Relaxed structures from a DFT study of the hcp Ru(0001) / ThSi2-type LaSi2(100) junction

They can include metastable forms and reference structures, such as a clean host or a free molecule. Learned potentials proposed many of the starting structures, and made any amorphous part.

The stack (La30Ru149Si60), relaxed in r2SCAN under constraints:
239
Lattice="13.3251 0 0 0 13.8736 0 0 0 33" pbc="T T F"
Ru 0 1.541 6.5
Ru 2.665 1.541 6.5
Ru 5.33 1.541 6.5
Ru 7.995 1.541 6.5
Ru 10.66 1.541 6.5
Ru 1.333 3.853 6.5
Ru 3.998 3.853 6.5
Ru 6.663 3.853 6.5
Ru 9.328 3.853 6.5
Ru 11.993 3.853 6.5
Ru 0 6.166 6.5
Ru 2.665 6.166 6.5
Ru 5.33 6.166 6.5
Ru 7.995 6.166 6.5
Ru 10.66 6.166 6.5
Ru 1.333 8.478 6.5
Ru 3.998 8.478 6.5
Ru 6.663 8.478 6.5
Ru 9.328 8.478 6.5
Ru 11.993 8.478 6.5
Ru 0 10.79 6.5
Ru 2.665 10.79 6.5
Ru 5.33 10.79 6.5
Ru 7.995 10.79 6.5
Ru 10.66 10.79 6.5
Ru 1.333 13.102 6.5
Ru 3.998 13.102 6.5
Ru 6.663 13.102 6.5
Ru 9.328 13.102 6.5
Ru 11.993 13.102 6.5
Ru 0 0 8.647
Ru 2.665 0 8.647
Ru 5.33 0 8.647
Ru 7.995 0 8.647
Ru 10.66 0 8.647
Ru 1.333 2.313 8.647
Ru 3.998 2.313 8.647
Ru 6.663 2.313 8.647
Ru 9.328 2.313 8.647
Ru 11.993 2.313 8.647
Ru 0 4.625 8.647
Ru 2.665 4.625 8.647
Ru 5.33 4.625 8.647
Ru 7.995 4.625 8.647
Ru 10.66 4.625 8.647
Ru 1.333 6.937 8.647
Ru 3.998 6.937 8.647
Ru 6.663 6.937 8.647
Ru 9.328 6.937 8.647
Ru 11.993 6.937 8.647
Ru 0 9.25 8.647
Ru 2.665 9.25 8.647
Ru 5.33 9.25 8.647
Ru 7.995 9.25 8.647
Ru 10.66 9.25 8.647
Ru 1.333 11.562 8.647
Ru 3.998 11.562 8.647
Ru 6.663 11.562 8.647
Ru 9.328 11.562 8.647
Ru 11.993 11.562 8.647
Ru 2.664 1.548 10.795
Ru 10.66 1.545 10.802
Ru 13.322 1.547 10.788
Ru 5.327 1.552 10.79
Ru 7.998 1.554 10.797
Ru 1.327 3.86 10.794
Ru 3.997 3.864 10.811
Ru 6.665 3.866 10.796
Ru 9.326 3.853 10.801
Ru 12.001 3.856 10.812
Ru 0.006 6.16 10.8
Ru 2.66 6.165 10.799
Ru 5.338 6.163 10.804
Ru 7.989 6.161 10.803
Ru 10.661 6.166 10.797
Ru 1.328 8.47 10.795
Ru 4 8.471 10.779
Ru 6.663 8.464 10.794
Ru 9.326 8.473 10.792
Ru 11.996 8.475 10.796
Ru 2.665 10.783 10.784
Ru 5.323 10.777 10.785
Ru 8.001 10.779 10.782
Ru 10.659 10.784 10.782
Ru 13.319 10.786 10.78
Ru 1.334 13.106 10.778
Ru 3.99 13.099 10.774
Ru 6.662 13.102 10.769
Ru 9.339 13.105 10.774
Ru 11.981 13.102 10.777
Ru 2.672 0.008 12.925
Ru 1.335 2.312 12.933
Ru 3.99 2.305 12.931
Ru 6.655 2.327 12.941
Ru 10.666 4.606 12.915
Ru 9.301 6.948 12.922
Ru 12.025 6.94 12.925
Ru 4.005 6.952 12.909
Ru 5.324 9.242 12.943
Ru 7.99 9.246 12.928
Ru 2.668 9.25 12.927
Ru 10.664 9.255 12.937
Ru 13.323 9.256 12.922
Ru 6.659 11.544 12.869
Ru 1.333 11.552 12.894
Ru 3.981 11.562 12.932
Ru 9.341 11.562 12.931
Ru 11.974 11.587 12.908
Ru 13.29 13.839 12.868
Ru 5.317 13.856 12.878
Ru 7.998 13.867 12.862
Ru 9.333 2.313 12.961
Ru 11.994 2.302 12.965
Ru 0.007 4.63 13.031
Ru 2.645 4.62 12.965
Ru 5.334 4.635 12.97
Ru 8.012 4.63 12.999
Ru 1.316 6.94 12.977
Ru 6.67 6.929 13.008
Ru 10.691 13.865 12.95
Ru 6.688 13.063 14.924
Ru 0.052 1.412 15.012
Ru 7.99 1.461 15.047
Ru 10.662 6.212 14.968
Ru 3.978 8.507 14.998
Ru 9.374 8.516 15.035
Ru 2.653 10.803 15.037
Ru 5.341 10.836 15.014
Ru 7.972 10.83 14.994
Ru 10.69 10.83 15.031
Ru 13.272 10.902 15.009
Ru 1.281 13.08 14.963
Ru 3.968 13.056 15.036
Ru 9.288 13.056 15.019
Ru 2.657 1.512 15.062
Ru 5.302 1.455 15.06
Ru 10.678 1.505 15.116
Ru 3.99 3.835 15.108
Ru 2.698 6.212 15.082
Ru 5.294 6.215 15.148
Ru 6.654 8.547 15.109
Ru 11.978 8.488 15.052
Ru 1.332 8.579 15.076
Ru 1.33 3.79 15.162
Ru 9.368 3.828 15.167
Ru 6.668 3.899 15.162
Ru 11.979 3.86 15.172
Ru 8.025 6.194 15.206
Ru 13.31 6.185 15.205
Si 12.393 2.171 16.933
Si 6.611 2.271 16.851
Si 10.716 7.627 16.942
Si 9.216 2.038 17.002
Si 3.97 2.191 16.992
Si 2.686 4.754 17.019
Si 1.505 7.107 16.953
Si 6.589 7.096 17.02
Si 8.128 4.481 17.134
Si 13.32 4.489 17.134
Si 5.264 4.608 17.077
Si 10.707 5.075 17.064
La 11.268 13.148 17.212
La 4.272 9.778 17.616
La 13.218 9.753 17.612
La 8.566 9.859 17.618
La 6.503 13.249 17.636
La 2.069 13.349 17.602
La 1.993 2.906 19.438
La 4.261 6.353 19.435
Si 8.783 0.62 19.528
La 10.944 2.91 19.505
La 8.726 6.414 19.46
La 13.111 6.437 19.526
Si 4.266 0.606 19.624
Si 13.158 0.605 19.604
Si 6.452 8.642 19.621
Si 2.083 8.658 19.645
Si 10.905 8.687 19.566
Si 10.941 11.035 19.615
Si 13.193 12.126 19.645
Si 8.753 12.152 19.646
La 6.501 2.923 19.659
Si 2.082 11.01 19.69
Si 6.454 10.999 19.722
Si 4.265 12.114 19.676
Si 4.244 4.131 21.645
Si 2.033 5.168 21.624
Si 4.251 1.778 21.739
Si 8.733 1.763 21.72
Si 13.153 1.767 21.732
Si 8.722 4.128 21.672
Si 13.139 4.12 21.657
Si 6.492 5.211 21.676
Si 10.926 5.198 21.66
Si 2.049 7.511 21.748
Si 6.491 7.534 21.742
Si 10.932 7.546 21.731
La 10.943 13.337 21.741
La 4.269 9.814 21.798
La 8.717 9.831 21.762
La 13.156 9.822 21.776
La 2.055 13.343 21.775
La 6.498 13.349 21.765
Si 4.27 0.611 23.85
Si 8.712 0.611 23.85
Si 13.154 0.611 23.85
La 2.05 2.906 23.85
La 6.491 2.906 23.85
La 10.933 2.906 23.85
La 4.27 6.391 23.85
La 8.712 6.391 23.85
La 13.154 6.391 23.85
Si 2.05 8.686 23.85
Si 6.491 8.686 23.85
Si 10.933 8.686 23.85
Si 2.05 11.04 23.85
Si 6.491 11.04 23.85
Si 10.933 11.04 23.85
Si 4.27 12.13 23.85
Si 8.712 12.13 23.85
Si 13.154 12.13 23.85
Si 4.27 1.749 26.011
Si 8.712 1.749 26.011
Si 13.154 1.749 26.011
Si 4.27 4.103 26.011
Si 8.712 4.103 26.011
Si 13.154 4.103 26.011
Si 2.05 5.193 26.011
Si 6.491 5.193 26.011
Si 10.933 5.193 26.011
Si 2.05 7.547 26.011
Si 6.491 7.547 26.011
Si 10.933 7.547 26.011
La 4.27 9.842 26.011
La 8.712 9.842 26.011
La 13.154 9.842 26.011
La 2.05 13.328 26.011
La 6.491 13.328 26.011
La 10.933 13.328 26.011

The stack (La29Ru150Si58), relaxed in r2SCAN under constraints:
237
Lattice="13.3251 0 0 0 13.8736 0 0 0 33" pbc="T T F"
Ru 0 1.541 6.5
Ru 2.665 1.541 6.5
Ru 5.33 1.541 6.5
Ru 7.995 1.541 6.5
Ru 10.66 1.541 6.5
Ru 1.333 3.853 6.5
Ru 3.998 3.853 6.5
Ru 6.663 3.853 6.5
Ru 9.328 3.853 6.5
Ru 11.993 3.853 6.5
Ru 0 6.166 6.5
Ru 2.665 6.166 6.5
Ru 5.33 6.166 6.5
Ru 7.995 6.166 6.5
Ru 10.66 6.166 6.5
Ru 1.333 8.478 6.5
Ru 3.998 8.478 6.5
Ru 6.663 8.478 6.5
Ru 9.328 8.478 6.5
Ru 11.993 8.478 6.5
Ru 0 10.79 6.5
Ru 2.665 10.79 6.5
Ru 5.33 10.79 6.5
Ru 7.995 10.79 6.5
Ru 10.66 10.79 6.5
Ru 1.333 13.102 6.5
Ru 3.998 13.102 6.5
Ru 6.663 13.102 6.5
Ru 9.328 13.102 6.5
Ru 11.993 13.102 6.5
Ru 0 0 8.647
Ru 2.665 0 8.647
Ru 5.33 0 8.647
Ru 7.995 0 8.647
Ru 10.66 0 8.647
Ru 1.333 2.313 8.647
Ru 3.998 2.313 8.647
Ru 6.663 2.313 8.647
Ru 9.328 2.313 8.647
Ru 11.993 2.313 8.647
Ru 0 4.625 8.647
Ru 2.665 4.625 8.647
Ru 5.33 4.625 8.647
Ru 7.995 4.625 8.647
Ru 10.66 4.625 8.647
Ru 1.333 6.937 8.647
Ru 3.998 6.937 8.647
Ru 6.663 6.937 8.647
Ru 9.328 6.937 8.647
Ru 11.993 6.937 8.647
Ru 0 9.25 8.647
Ru 2.665 9.25 8.647
Ru 5.33 9.25 8.647
Ru 7.995 9.25 8.647
Ru 10.66 9.25 8.647
Ru 1.333 11.562 8.647
Ru 3.998 11.562 8.647
Ru 6.663 11.562 8.647
Ru 9.328 11.562 8.647
Ru 11.993 11.562 8.647
Ru 2.663 1.548 10.836
Ru 7.988 1.547 10.804
Ru 10.669 1.547 10.811
Ru 0.002 1.554 10.79
Ru 5.325 1.552 10.806
Ru 1.331 3.847 10.811
Ru 3.998 3.849 10.803
Ru 12.001 3.846 10.807
Ru 6.658 3.852 10.803
Ru 9.329 3.854 10.791
Ru 0.003 6.15 10.802
Ru 2.664 6.155 10.794
Ru 5.325 6.157 10.791
Ru 7.992 6.159 10.783
Ru 10.662 6.154 10.782
Ru 1.339 8.466 10.784
Ru 3.991 8.47 10.784
Ru 6.659 8.473 10.779
Ru 9.33 8.468 10.777
Ru 11.991 8.466 10.782
Ru 0.007 10.79 10.784
Ru 2.67 10.787 10.777
Ru 5.321 10.8 10.785
Ru 8.003 10.799 10.781
Ru 10.653 10.789 10.768
Ru 1.341 13.116 10.787
Ru 3.993 13.117 10.792
Ru 6.662 13.121 10.792
Ru 9.329 13.112 10.792
Ru 11.993 13.114 10.783
Ru 0.013 0.013 12.903
Ru 5.326 0 12.949
Ru 9.314 2.312 12.913
Ru 7.96 4.613 12.923
Ru 10.691 4.617 12.926
Ru 6.654 6.928 12.914
Ru 9.33 6.942 12.923
Ru 11.986 6.924 12.939
Ru 0.01 9.225 12.884
Ru 5.314 9.241 12.887
Ru 8.005 9.242 12.879
Ru 10.645 9.249 12.915
Ru 1.354 11.578 12.902
Ru 3.978 11.589 12.943
Ru 6.668 11.587 12.892
Ru 9.34 11.579 12.946
Ru 11.977 11.559 12.867
Ru 10.657 13.865 12.94
Ru 2.668 0.023 12.966
Ru 1.351 2.301 13.011
Ru 3.977 2.306 12.982
Ru 6.656 2.345 12.988
Ru 11.995 2.316 13.023
Ru 2.663 4.632 12.955
Ru 5.355 4.604 12.959
Ru 13.321 4.605 13.011
Ru 1.345 6.929 12.959
Ru 3.983 6.938 12.96
Ru 2.672 9.258 12.954
Ru 7.996 13.866 12.952
Ru 0.002 10.774 14.901
Ru 5.349 10.797 14.946
Ru 9.328 3.881 15.015
Ru 5.328 6.196 15.044
Ru 7.993 6.196 15.019
Ru 10.612 6.152 15.02
Ru 1.347 8.49 15.02
Ru 4.013 8.489 15.021
Ru 9.307 8.491 15.012
Ru 12.009 8.53 14.986
Ru 6.658 8.551 14.982
Ru 10.693 10.744 15.026
Ru 7.967 10.779 14.973
Ru 12.044 13.033 15.017
Ru 5.342 1.505 15.083
Ru 7.978 1.516 15.07
Ru 10.614 1.509 15.099
Ru 13.311 1.482 15.103
Ru 1.388 3.895 15.134
Ru 3.989 3.898 15.094
Ru 0.004 6.223 15.065
Ru 2.667 6.215 15.055
Ru 2.646 10.767 15.054
Ru 1.291 13.065 15.063
Ru 4.045 13.081 15.097
Ru 6.671 13.08 15.064
Ru 9.301 13.074 15.101
Ru 11.963 3.865 15.262
Ru 2.696 1.516 15.696
Ru 6.688 3.902 15.988
Si 11.797 2.007 17.05
Si 9.011 2.615 17.022
Si 0.131 4.9 17.009
Si 8.821 5.108 16.997
Si 2.588 13.185 17.018
Si 10.863 13.503 16.969
Si 6.73 1.479 17.097
Si 0.96 2.47 17.056
Si 4.503 2.632 17.09
Si 4.702 5.113 17.062
La 6.79 7.404 17.528
La 11.3 7.355 17.502
La 0.109 10.822 17.516
La 4.666 10.762 17.532
La 8.975 10.81 17.557
La 0.089 0.401 19.208
La 4.628 0.379 19.268
La 8.963 0.405 19.305
La 6.789 3.814 19.285
La 2.426 3.89 19.262
La 11.206 3.895 19.321
Si 0.221 6.084 19.317
Si 4.542 6.133 19.35
Si 9.017 6.126 19.364
Si 2.363 9.595 19.391
Si 2.37 11.968 19.37
Si 11.212 11.964 19.442
Si 0.202 8.441 19.468
Si 4.526 8.464 19.501
Si 11.262 9.598 19.545
Si 6.809 11.952 19.518
Si 9.046 8.489 19.567
Si 6.805 9.606 19.609
Si 2.358 1.589 21.393
Si 11.236 1.596 21.434
Si 0.14 2.632 21.448
Si 6.79 1.583 21.483
Si 4.581 2.629 21.487
Si 9.016 2.631 21.488
Si 0.15 4.97 21.491
Si 4.592 4.967 21.506
Si 9.017 4.967 21.519
Si 2.355 13.121 21.511
Si 11.25 13.129 21.541
La 2.364 7.269 21.551
La 6.808 7.259 21.608
La 11.256 7.256 21.59
La 0.152 10.797 21.56
La 4.553 10.797 21.587
La 9.037 10.809 21.624
Si 6.795 13.123 21.579
La 0.141 0.353 23.649
La 4.583 0.353 23.649
La 9.024 0.353 23.649
La 2.362 3.838 23.649
La 6.803 3.838 23.649
La 11.245 3.838 23.649
Si 0.141 6.133 23.649
Si 4.583 6.133 23.649
Si 9.024 6.133 23.649
Si 0.141 8.487 23.649
Si 4.583 8.487 23.649
Si 9.024 8.487 23.649
Si 2.362 9.577 23.649
Si 6.803 9.577 23.649
Si 11.245 9.577 23.649
Si 2.362 11.931 23.649
Si 6.803 11.931 23.649
Si 11.245 11.931 23.649
Si 2.362 1.55 25.81
Si 6.803 1.55 25.81
Si 11.245 1.55 25.81
Si 0.141 2.64 25.81
Si 4.583 2.64 25.81
Si 9.024 2.64 25.81
Si 0.141 4.994 25.81
Si 4.583 4.994 25.81
Si 9.024 4.994 25.81
La 2.362 7.289 25.81
La 6.803 7.289 25.81
La 11.245 7.289 25.81
La 0.141 10.775 25.81
La 4.583 10.775 25.81
La 9.024 10.775 25.81
Si 2.362 13.07 25.81
Si 6.803 13.07 25.81
Si 11.245 13.07 25.81

The stack (La31Ru150Si62, net moment 3.1 μB), relaxed in r2SCAN under constraints:
243
Lattice="13.3251 0 0 0 13.8736 0 0 0 33" pbc="T T F"
Ru 0 1.541 6.5
Ru 2.665 1.541 6.5
Ru 5.33 1.541 6.5
Ru 7.995 1.541 6.5
Ru 10.66 1.541 6.5
Ru 1.333 3.853 6.5
Ru 3.998 3.853 6.5
Ru 6.663 3.853 6.5
Ru 9.328 3.853 6.5
Ru 11.993 3.853 6.5
Ru 0 6.166 6.5
Ru 2.665 6.166 6.5
Ru 5.33 6.166 6.5
Ru 7.995 6.166 6.5
Ru 10.66 6.166 6.5
Ru 1.333 8.478 6.5
Ru 3.998 8.478 6.5
Ru 6.663 8.478 6.5
Ru 9.328 8.478 6.5
Ru 11.993 8.478 6.5
Ru 0 10.79 6.5
Ru 2.665 10.79 6.5
Ru 5.33 10.79 6.5
Ru 7.995 10.79 6.5
Ru 10.66 10.79 6.5
Ru 1.333 13.102 6.5
Ru 3.998 13.102 6.5
Ru 6.663 13.102 6.5
Ru 9.328 13.102 6.5
Ru 11.993 13.102 6.5
Ru 0 0 8.647
Ru 2.665 0 8.647
Ru 5.33 0 8.647
Ru 7.995 0 8.647
Ru 10.66 0 8.647
Ru 1.333 2.313 8.647
Ru 3.998 2.313 8.647
Ru 6.663 2.313 8.647
Ru 9.328 2.313 8.647
Ru 11.993 2.313 8.647
Ru 0 4.625 8.647
Ru 2.665 4.625 8.647
Ru 5.33 4.625 8.647
Ru 7.995 4.625 8.647
Ru 10.66 4.625 8.647
Ru 1.333 6.937 8.647
Ru 3.998 6.937 8.647
Ru 6.663 6.937 8.647
Ru 9.328 6.937 8.647
Ru 11.993 6.937 8.647
Ru 0 9.25 8.647
Ru 2.665 9.25 8.647
Ru 5.33 9.25 8.647
Ru 7.995 9.25 8.647
Ru 10.66 9.25 8.647
Ru 1.333 11.562 8.647
Ru 3.998 11.562 8.647
Ru 6.663 11.562 8.647
Ru 9.328 11.562 8.647
Ru 11.993 11.562 8.647
Ru 0 1.546 10.809
Ru 2.656 1.548 10.793
Ru 5.32 1.542 10.781
Ru 8.005 1.541 10.781
Ru 10.668 1.547 10.793
Ru 1.333 3.847 10.8
Ru 3.984 3.85 10.786
Ru 9.341 3.849 10.786
Ru 11.991 3.848 10.8
Ru 6.663 3.858 10.765
Ru 0 6.162 10.776
Ru 2.666 6.161 10.806
Ru 5.325 6.18 10.783
Ru 7.999 6.18 10.784
Ru 10.659 6.161 10.806
Ru 1.327 8.475 10.799
Ru 3.998 8.476 10.79
Ru 6.662 8.481 10.796
Ru 9.326 8.476 10.789
Ru 11.997 8.475 10.799
Ru 0 10.784 10.786
Ru 2.661 10.789 10.775
Ru 5.333 10.791 10.801
Ru 7.992 10.79 10.801
Ru 10.663 10.789 10.775
Ru 1.325 13.11 10.798
Ru 3.992 13.107 10.788
Ru 6.662 13.101 10.804
Ru 9.333 13.108 10.789
Ru 11.999 13.11 10.798
Ru 2.642 0.02 12.929
Ru 5.321 0.012 12.916
Ru 8.004 0.012 12.917
Ru 10.682 0.02 12.93
Ru 3.979 2.311 12.946
Ru 6.662 2.298 12.869
Ru 9.346 2.31 12.947
Ru 0 4.637 12.913
Ru 5.311 4.634 12.865
Ru 8.014 4.634 12.865
Ru 1.324 6.934 12.942
Ru 6.663 6.945 12.934
Ru 12 6.933 12.941
Ru 2.669 9.245 12.932
Ru 5.325 9.246 12.949
Ru 7.999 9.246 12.949
Ru 10.655 9.246 12.931
Ru 3.993 11.543 12.896
Ru 9.332 11.543 12.895
Ru 1.335 11.555 12.91
Ru 11.99 11.555 12.909
Ru 0 0.004 12.962
Ru 1.333 2.312 12.989
Ru 11.991 2.312 12.99
Ru 2.663 4.621 12.965
Ru 10.662 4.621 12.966
Ru 3.982 6.947 12.958
Ru 9.344 6.947 12.957
Ru 0 9.25 12.963
Ru 6.662 11.54 12.951
Ru 6.662 3.871 14.857
Ru 5.313 6.141 15.016
Ru 8.012 6.141 15.016
Ru 0 6.171 14.977
Ru -0.001 10.819 15.049
Ru 2.679 10.768 14.971
Ru 10.645 10.768 14.97
Ru 3.991 13.065 14.996
Ru 6.661 13.098 15.03
Ru 9.334 13.063 14.999
Ru 5.359 1.573 15.081
Ru 7.964 1.572 15.081
Ru 1.301 3.887 15.117
Ru 4.054 3.864 15.088
Ru 9.27 3.863 15.087
Ru 12.023 3.887 15.118
Ru 2.647 6.178 15.128
Ru 10.677 6.178 15.129
Ru 1.41 8.436 15.103
Ru 11.912 8.436 15.103
Ru 3.981 8.519 15.062
Ru 6.662 8.537 15.066
Ru 9.343 8.519 15.061
Ru 5.292 10.792 15.126
Ru 8.031 10.793 15.126
Ru 1.326 13.042 15.104
Ru 11.997 13.042 15.103
Ru -0.001 1.544 15.2
Ru 2.665 1.546 15.257
Ru 10.659 1.546 15.255
Si 6.662 6.909 16.779
Si 13.324 9.269 16.797
Si 6.66 0.736 16.99
Si 2.707 4.547 16.983
Si 10.616 4.548 16.983
Si 5.184 12.578 16.991
Si 8.137 12.579 16.991
Si 2.734 13.729 16.958
Si 10.59 13.732 16.958
Si 4.066 2.261 17.067
Si 9.257 2.262 17.066
Si 13.324 13.752 17.06
Si 1.297 2.384 17.172
Si 12.026 2.384 17.172
La 6.662 3.849 17.41
La 2.392 10.664 17.824
La 10.934 10.667 17.823
La 0 6.606 17.853
La 4.037 7.078 17.908
La 9.287 7.078 17.909
La 6.661 10.086 17.928
Si 6.662 5.801 19.818
La 6.661 13.747 19.828
La 2.161 0.066 19.928
La 11.164 0.069 19.926
Si 0 9.295 19.878
Si 0 11.648 19.931
La 0 3.518 19.972
La 4.257 3.632 19.999
La 9.068 3.632 20
Si 2.124 8.215 20.039
Si 11.2 8.216 20.039
Si 4.404 9.26 20.03
Si 8.924 9.261 20.031
Si 4.439 11.606 20.032
Si 8.887 11.608 20.032
Si 2.128 5.86 20.083
Si 11.197 5.86 20.082
Si 6.663 8.135 20.178
Si 4.436 1.252 21.996
Si 8.884 1.253 21.994
Si 6.663 2.323 21.952
Si 0 1.243 22.061
Si 2.202 2.329 22.059
Si 11.128 2.33 22.061
Si 6.664 4.681 22.055
La 4.414 6.972 22.147
La 8.914 6.973 22.148
La 2.201 10.49 22.136
La 6.662 10.468 22.15
La 11.122 10.49 22.137
Si 0 12.761 22.101
Si 4.424 12.775 22.133
Si 8.901 12.776 22.134
Si 2.186 4.673 22.159
Si 11.139 4.673 22.158
La 0 7.007 22.166
La 2.221 0.047 24.231
La 6.663 0.047 24.231
La 11.104 0.047 24.231
La 0 3.533 24.231
La 4.442 3.533 24.231
La 8.884 3.533 24.231
Si 2.221 5.828 24.231
Si 6.663 5.828 24.231
Si 11.104 5.828 24.231
Si 2.221 8.182 24.231
Si 6.663 8.182 24.231
Si 11.104 8.182 24.231
Si 0 9.272 24.231
Si 4.442 9.272 24.231
Si 8.884 9.272 24.231
Si 0 11.626 24.231
Si 4.442 11.626 24.231
Si 8.884 11.626 24.231
Si 0 1.245 26.392
Si 4.442 1.245 26.392
Si 8.884 1.245 26.392
Si 2.221 2.335 26.392
Si 6.663 2.335 26.392
Si 11.104 2.335 26.392
Si 2.221 4.689 26.392
Si 6.663 4.689 26.392
Si 11.104 4.689 26.392
La 0 6.984 26.392
La 4.442 6.984 26.392
La 8.884 6.984 26.392
La 2.221 10.47 26.392
La 6.663 10.47 26.392
La 11.104 10.47 26.392
Si 0 12.765 26.392
Si 4.442 12.765 26.392
Si 8.884 12.765 26.392
